Relaxed surfaces of Ag2CdGeTe2Se2 (C2)

Miller indices refer to the conventional cell with roughly a = 13.5 Å, b = 6.0 Å, c = 6.0 Å, beta = 115.0°. A slab's termination, or an adsorbate's site, needn't be the most stable one. Unless it was free, the lattice is the bulk crystal's, which may come from another functional.

A (100) slab (6 Ag, 3 Cd, 3 Ge, 6 Se and 6 Te atoms), relaxed in r2SCAN+rVV10:
24
Lattice="6.0245 0 0 0 6.0045 0 0 0 32.8226" pbc="T T F"
Ag 0.231 5.9 8.292
Te 4.606 1.874 8.451
Se 1.803 4.066 8.69
Cd 3.17 5.988 10.064
Ge 0.242 2.997 10.155
Se 1.447 1.471 11.543
Te 4.802 4.403 11.79
Ag 2.975 2.829 13.134
Ag 6.007 0.306 13.404
Te 1.776 4.748 14.774
Se 4.468 1.611 14.986
Ge 3.25 0.131 16.411
Cd 0.135 3.134 16.411
Se 4.468 4.656 17.836
Te 1.776 1.519 18.048
Ag 6.007 5.961 19.419
Ag 2.975 3.438 19.689
Te 4.802 1.864 21.032
Se 1.447 4.796 21.279
Ge 0.242 3.27 22.668
Cd 3.17 0.279 22.759
Se 1.803 2.201 24.133
Te 4.606 4.393 24.372
Ag 0.231 0.367 24.53

A (310) slab (8 Ag, 4 Cd, 4 Ge, 8 Se and 8 Te atoms), relaxed in r2SCAN+rVV10 with the first 12 atoms held:
32
Lattice="6.0045 0 0 -2.871 10.9268 0 0 0 27.3942" pbc="T T F"
Te 1.648 3.065 11.494
Ag 3.149 0.773 11.731
Te -1.648 9.834 12.252
Cd 0 7.601 12.656
Se 4.425 5.47 12.893
Ag -0.278 3.267 13.421
Se 4.45 1.093 13.973
Ge 3.002 10.186 14.413
Te 1.648 8.047 14.881
Ag 3.149 5.756 15.118
Te 1.223 3.89 15.639
Cd 2.871 1.657 16.043
Se 1.656 2.12 7.323
Te -1.122 8.983 7.445
Ge 2.622 0.283 8.186
Te 4.176 4.831 8.692
Ag -0.249 7.001 9.07
Cd -0.102 2.709 9.279
Se 4.523 0.33 9.541
Ag 3.367 9.112 9.706
Se 1.748 7.211 10.64
Ge 3.009 5.204 10.971
Se -1.475 10.333 16.248
Se -1.469 6.238 17.312
Ag 0.296 8.387 17.277
Ge -0.232 4.235 17.803
Ag 2.796 9.953 18.035
Te 4.702 1.868 18.252
Cd 2.421 6.756 18.851
Ag 2.652 3.057 19.305
Se 0.922 4.727 19.823
Te 1.136 8.982 19.815

A (201) slab (8 Ag, 4 Cd, 4 Ge, 8 Se and 8 Te atoms), relaxed in r2SCAN+rVV10 with the first 12 atoms held:
32
Lattice="6.0245 0 0 -3.0123 10.7938 0 0 0 27.4323" pbc="T T F"
Cd 3.167 9.875 11.353
Te -1.238 7.615 11.721
Ag 3.024 5.537 12.088
Se 4.549 3.513 12.724
Ge 3.279 1.55 13.061
Se 1.537 10.38 13.398
Ag 0.012 8.357 14.034
Te 1.774 6.278 14.401
Cd 0.154 4.019 14.77
Te 1.774 1.759 15.139
Ag 3.024 10.474 15.505
Se -1.475 8.451 16.141
Te -0.823 7.14 7.339
Te 5.114 2.788 7.631
Ag 3.286 8.699 8.115
Cd 3.664 4.971 8.452
Ag 3.475 1.503 9.207
Se 1.384 9.643 9.353
Ge 0.346 7.487 9.636
Se 1.514 5.407 9.971
Ag -0.475 3.384 10.276
Te 1.6 1.485 11.065
Ge 3.258 6.491 16.541
Se 4.473 4.448 16.832
Ag 2.669 2.604 17.634
Te 4.711 0.589 17.749
Cd 0.25 8.89 18.192
Ag 0.472 4.609 18.388
Te 2.031 6.81 18.791
Ge 0.724 0.666 19.276
Se 1.443 2.744 19.922
Se -1.355 9.632 20.202

A (101) slab (10 Ag, 5 Cd, 5 Ge, 10 Se and 10 Te atoms), relaxed in r2SCAN+rVV10:
40
Lattice="6.0245 0 0 0 16.9972 0 0 0 23.3827" pbc="T T F"
Te 1.743 12.398 6.558
Se 1.4 4.128 6.944
Te 1.865 16.872 7.249
Se 1.802 7.906 7.393
Cd 0.454 14.448 7.801
Ag 0.795 10.249 7.853
Ag 0.393 2.01 8.053
Ge 0.701 5.993 8.069
Ag 2.469 12.474 9.164
Ag 2.547 3.882 9.274
Se 4.3 14.638 9.324
Ge 3.216 16.773 9.428
Te 4.714 10.636 9.547
Se 4.367 1.878 9.574
Te 4.696 5.817 9.597
Cd 3.2 8.311 9.671
Ag 5.89 14.362 11.327
Te 1.633 16.533 11.522
Se 1.507 12.343 11.625
Cd 0.008 1.876 11.691
Ge 0.14 10.374 11.691
Se 1.507 8.406 11.758
Te 1.633 4.216 11.861
Ag 5.89 6.387 12.056
Cd 3.2 12.437 13.712
Se 4.367 1.874 13.809
Te 4.714 10.113 13.835
Te 4.696 14.932 13.785
Ge 3.216 3.976 13.955
Se 4.3 6.111 14.058
Ag 2.547 16.866 14.109
Ag 2.469 8.275 14.218
Ag 0.393 1.741 15.329
Ge 0.701 14.755 15.313
Ag 0.795 10.5 15.53
Cd 0.454 6.301 15.582
Se 1.802 12.843 15.989
Te 1.865 3.877 16.134
Se 1.4 16.62 16.438
Te 1.743 8.351 16.824

A (201) slab (16 Ag, 8 Cd, 8 Ge, 16 Se and 16 Te atoms), relaxed in r2SCAN+rVV10 with the first 26 atoms held:
64
Lattice="6.0245 0 0 0 21.5876 0 0 0 28.0682" pbc="T T F"
Ag 0.012 3.419 11.59
Ag 3.024 14.213 11.59
Te 1.774 1.341 11.957
Te 4.786 12.135 11.957
Cd 3.167 9.875 12.326
Cd 0.154 20.669 12.326
Te 4.786 7.615 12.694
Te 1.774 18.409 12.694
Ag 3.024 5.537 13.061
Ag 0.012 16.331 13.061
Se 4.549 3.513 13.697
Se 1.537 14.307 13.697
Ge 3.279 1.55 14.034
Ge 0.267 12.344 14.034
Se 1.537 10.38 14.371
Se 4.549 21.174 14.371
Ag 0.012 8.357 15.007
Ag 3.024 19.151 15.007
Te 1.774 6.278 15.374
Te 4.786 17.072 15.374
Cd 0.154 4.019 15.743
Cd 3.167 14.812 15.743
Te 1.774 1.759 16.111
Te 4.786 12.553 16.111
Ag 3.024 10.474 16.478
Ag 0.012 21.268 16.478
Se 1.516 0.404 7.216
Se 3.668 12.092 7.826
Ge 1.312 2.565 8.104
Te 4.969 7.281 8.343
Te 2.131 17.878 8.347
Ag 3.53 9.596 8.602
Ag 0.569 20.101 8.695
Te 4.846 2.56 9.211
Cd 3.677 5.062 9.422
Ag 5.591 11.32 9.403
Te 1.786 13 9.394
Ag 2.813 0.592 9.477
Cd 0.904 15.673 9.47
Se 4.553 20.275 10.236
Se 1.454 9.518 10.265
Ge 0.282 7.507 10.56
Ge 3.382 18.224 10.583
Se 1.516 5.471 10.908
Se 4.635 16.17 10.87
Se 4.528 8.423 17.16
Se 1.623 19.311 17.198
Ge 3.294 6.387 17.508
Ge 0.37 17.257 17.485
Se 4.466 4.375 17.803
Se 1.541 15.206 17.832
Cd 0.664 8.831 18.647
Ag 5.825 13.301 18.591
Cd 3.916 19.808 18.598
Te 4.798 0.894 18.674
Ag 2.578 2.574 18.666
Te 1.833 11.334 18.857
Ag 3.582 15.38 19.374
Ag 0.518 4.297 19.467
Te 1.957 6.613 19.725
Te 5.144 17.603 19.722
Ge 4.324 11.328 19.964
Se 0.656 1.801 20.242
Se 4.528 13.49 20.852

A (100) slab (8 Ag, 4 Cd, 4 Ge, 8 Se and 8 Te atoms), relaxed in r2SCAN+rVV10 with the first 10 atoms held:
32
Lattice="6.0245 0 0 0 6.0045 0 0 0 38.9651" pbc="T T F"
Ge 3.279 0.131 16.411
Cd 0.154 3.134 16.411
Se 4.549 4.713 17.806
Te 1.774 1.485 18
Ag 3.024 3.411 19.48
Ag 0.012 5.99 19.485
Te 4.786 1.911 20.965
Se 1.537 4.688 21.159
Cd 3.167 0.262 22.554
Ge 0.267 3.265 22.554
Ag 0.261 5.899 8.313
Te 4.632 1.874 8.458
Se 1.835 4.065 8.704
Cd 3.197 5.99 10.076
Ge 0.265 3 10.161
Se 1.459 1.462 11.548
Te 4.853 4.427 11.8
Ag 3.021 2.829 13.08
Ag 0.035 0.318 13.463
Te 1.827 4.723 14.774
Se 4.473 1.631 14.985
Se 1.461 1.765 23.98
Te 4.84 4.677 24.191
Ag 3.047 3.078 25.502
Ag 0.009 0.567 25.885
Te 1.841 4.973 27.165
Se 4.471 1.934 27.417
Ge 3.278 0.396 28.804
Cd 0.185 3.41 28.889
Se 4.847 5.336 30.261
Te 1.62 1.522 30.507
Ag 3.273 3.501 30.652
